Relaxed point defects in GeSAl2 (Pna21)

Each is one defect in a periodic cell, named by the atoms that it adds and removes. Nearby atoms may have rearranged, and its site needn't be the most stable one. Unless it was free, the lattice is the bulk crystal's, which may come from another functional.

Al in place of one S atom (Al25Ge12S11, charge -1), relaxed in r2SCAN:
48
Lattice="-6.8782 0 6.4907 0 -7.8427 6.4907 6.8782 7.8427 6.4907" pbc="T T T"
Al 0.612 1.007 2.448
Ge -0.602 -0.925 3.189
Al -0.232 -5.132 5.33
Al -0.72 -0.881 5.636
Al -3.993 1.038 5.721
Al 2.91 1.027 5.719
Al 2.832 4.952 5.665
Al -0.575 2.947 5.784
Ge 4.095 3.016 6.42
Ge -2.472 -4.693 6.528
S -3.032 -0.909 6.55
Ge 0.628 0.985 6.514
Al -0.347 -3.068 6.695
Al 4.025 -0.981 8.834
Al 4.033 2.96 8.836
Al -6.339 -2.917 8.858
Al 0.62 0.91 8.938
Al 0.571 4.93 8.925
Al 4.027 6.843 8.896
Al -2.745 -4.887 8.984
Al 0.502 -3.002 9.031
Al -2.91 -1.016 9.002
Al -2.875 2.975 8.964
S -3.906 -6.861 9.742
Ge -4.107 -3.016 9.749
Ge 2.815 -2.884 9.745
S 2.979 1.014 9.727
S -0.51 2.932 9.719
Ge 2.85 4.881 9.73
Ge -0.631 -0.958 9.827
S -3.979 0.997 9.769
S -0.531 -4.981 9.918
Al -4.784 -3.585 12.069
Al 3.122 1.148 12.131
Al -0.502 2.915 12.132
Al -0.588 6.815 12.136
Al -0.574 -0.841 12.235
Al 2.912 4.947 12.169
Ge 0.838 1.053 12.927
S 0.568 4.878 12.921
Ge -6.229 -7.017 13.001
Ge -2.875 -4.798 13.02
S 0.55 -2.871 13.013
S 4.006 -0.933 12.958
S -2.795 -0.842 13.002
Al 0.71 0.924 15.338
S -0.53 2.869 16.016
Ge -0.598 -0.939 16.199

Al in place of one S atom (Al25Ge12S11, charge -3), loosely relaxed in r2SCAN:
48
Lattice="-6.8782 0 6.4907 0 -7.8427 6.4907 6.8782 7.8427 6.4907" pbc="T T T"
Al 0.628 0.953 2.336
Ge -0.607 -0.928 3.145
Al 0.552 -2.979 3.83
Al -0.54 -4.897 5.549
Al -0.776 -0.798 5.598
Al 2.902 1.036 5.618
Al 2.838 4.893 5.642
Al -0.51 2.936 5.656
Al 0.501 -2.754 6.404
S -3.075 -0.894 6.42
Ge 4.099 2.972 6.412
Ge 0.66 1.022 6.45
Al -2.798 -4.951 8.848
Al -2.912 -1.051 8.825
Al 4.068 2.907 8.845
Al 0.479 -3.041 8.861
Al 3.979 -1.06 8.861
Al 0.618 0.899 8.865
Al -2.843 2.962 8.862
Al 0.558 4.888 8.865
Al 4.02 6.78 8.871
S 6.275 2.764 9.622
S -3.972 -6.901 9.67
Ge -3.985 -3.027 9.656
Ge 2.77 -2.982 9.72
Ge -0.646 -1.002 9.692
S 2.926 0.945 9.677
S -3.959 0.96 9.682
S -0.507 2.901 9.683
Ge 2.831 4.827 9.688
S -0.529 -5.003 9.758
Al -4.056 -6.733 12.118
Al -3.992 -2.835 12.114
Al -0.604 -0.891 12.106
Al 2.92 1.025 12.114
Al -0.488 2.978 12.122
Al 2.766 4.892 12.147
Al -0.573 6.814 12.119
Ge -6.314 -6.88 12.893
Ge -2.779 -4.822 12.919
S 0.54 -2.865 12.936
S 3.963 -0.993 12.918
Ge 0.665 0.982 12.908
Ge 4.083 2.972 12.904
S 0.527 4.908 12.863
S -2.811 -0.884 12.953
Al 0.6 0.913 15.33
Ge -0.628 -1.006 16.168

Al in place of one S atom (Al25Ge12S11, charge +2, atomic moments summing to 0.4 μB), loosely relaxed in r2SCAN:
48
Lattice="-6.8782 0 6.4907 0 -7.8427 6.4907 6.8782 7.8427 6.4907" pbc="T T T"
Al 0.593 0.922 2.549
Ge -0.59 -1.027 3.523
Al 0.414 -2.56 5.368
Al -0.592 -5.019 5.573
Al -0.466 2.954 5.595
Al 2.817 4.917 5.589
Al -4.076 1.004 5.704
Al 2.978 0.975 5.666
Ge 4.057 2.995 6.419
Ge 0.726 1.033 6.488
S -3.138 -0.989 6.631
Al -0.805 -0.817 6.992
Al 0.525 -2.877 8.543
Al -6.486 -2.972 8.854
Al 4.052 -1.019 8.881
Al 0.693 1.063 8.935
Al 4.035 2.913 8.858
Al -2.797 2.966 8.917
Al 0.557 4.926 8.877
Al -3.088 -1.013 9.028
Al 4.029 6.734 9.049
Al -2.844 -4.945 9.053
Ge 2.751 -2.932 9.591
Ge -0.671 -0.908 9.612
S 6.293 2.8 9.628
S -0.517 -4.855 9.699
S 2.982 0.951 9.733
S -0.519 2.962 9.729
Ge 2.796 4.795 9.734
S -3.963 -6.924 9.774
Ge -4.237 -3.028 9.822
S -3.974 1.02 9.774
Al -0.499 -0.935 12.101
Al -0.544 2.928 12.131
Al 3.018 1.023 12.161
Al 2.769 4.86 12.163
Al -0.625 6.875 12.173
Al -3.781 -3.007 12.276
S 0.545 -2.907 12.916
S -2.743 -0.972 12.921
Ge 0.718 1.008 12.91
Ge -2.696 -5.017 12.984
S 3.996 -1.002 13.023
S 0.496 4.898 12.964
Ge -6.321 -6.894 13.084
Ge 4.077 3.057 13.088
Al 0.635 0.89 15.341
Ge -0.596 -0.982 16.237

Al in place of one S atom (Al25Ge12S11, charge -2, atomic moments summing to 0.3 μB), relaxed in r2SCAN:
48
Lattice="-6.8782 0 6.4907 0 -7.8427 6.4907 6.8782 7.8427 6.4907" pbc="T T T"
Al 0.603 1.002 2.487
Ge -0.612 -0.938 3.207
Al -0.004 -5.137 5.303
Al -0.723 -0.91 5.659
Al 2.908 1.024 5.721
Al -4.087 1.1 5.708
Al 2.815 4.938 5.677
Al -0.609 2.925 5.799
Ge 4.09 3.01 6.435
Ge -2.372 -4.759 6.461
S -3.03 -0.876 6.524
Ge 0.624 0.975 6.513
Al -0.299 -3.084 6.688
Al -6.338 -2.917 8.839
Al 4.017 -0.982 8.848
Al -2.737 -4.883 8.911
Al 0.612 0.903 8.939
Al 4.036 2.963 8.852
Al 0.564 4.936 8.935
Al 4.01 6.852 8.915
Al 0.475 -2.995 9.035
Al -2.904 -1.013 8.952
Al -2.894 2.996 8.952
S -3.929 -6.842 9.735
Ge -4.093 -3.018 9.688
S 2.967 1.013 9.729
S -0.521 2.936 9.722
Ge 2.842 4.88 9.749
Ge 2.795 -2.881 9.759
Ge -0.643 -0.95 9.844
S -3.98 1.003 9.774
S -0.537 -4.981 9.935
Al -4.776 -3.503 12.021
Al 3.139 1.151 12.134
Al -0.507 2.907 12.136
Al -0.619 6.783 12.146
Al -0.566 -0.822 12.248
Al 2.97 4.92 12.2
Ge 0.854 1.061 12.926
S 0.573 4.86 12.905
Ge -2.907 -4.784 13.013
S 0.535 -2.873 13.023
S 3.975 -0.96 12.968
S -2.772 -0.816 13.024
Ge -6.291 -7.078 13.058
Al 0.704 0.942 15.335
S -0.526 2.875 16.015
Ge -0.602 -0.927 16.207
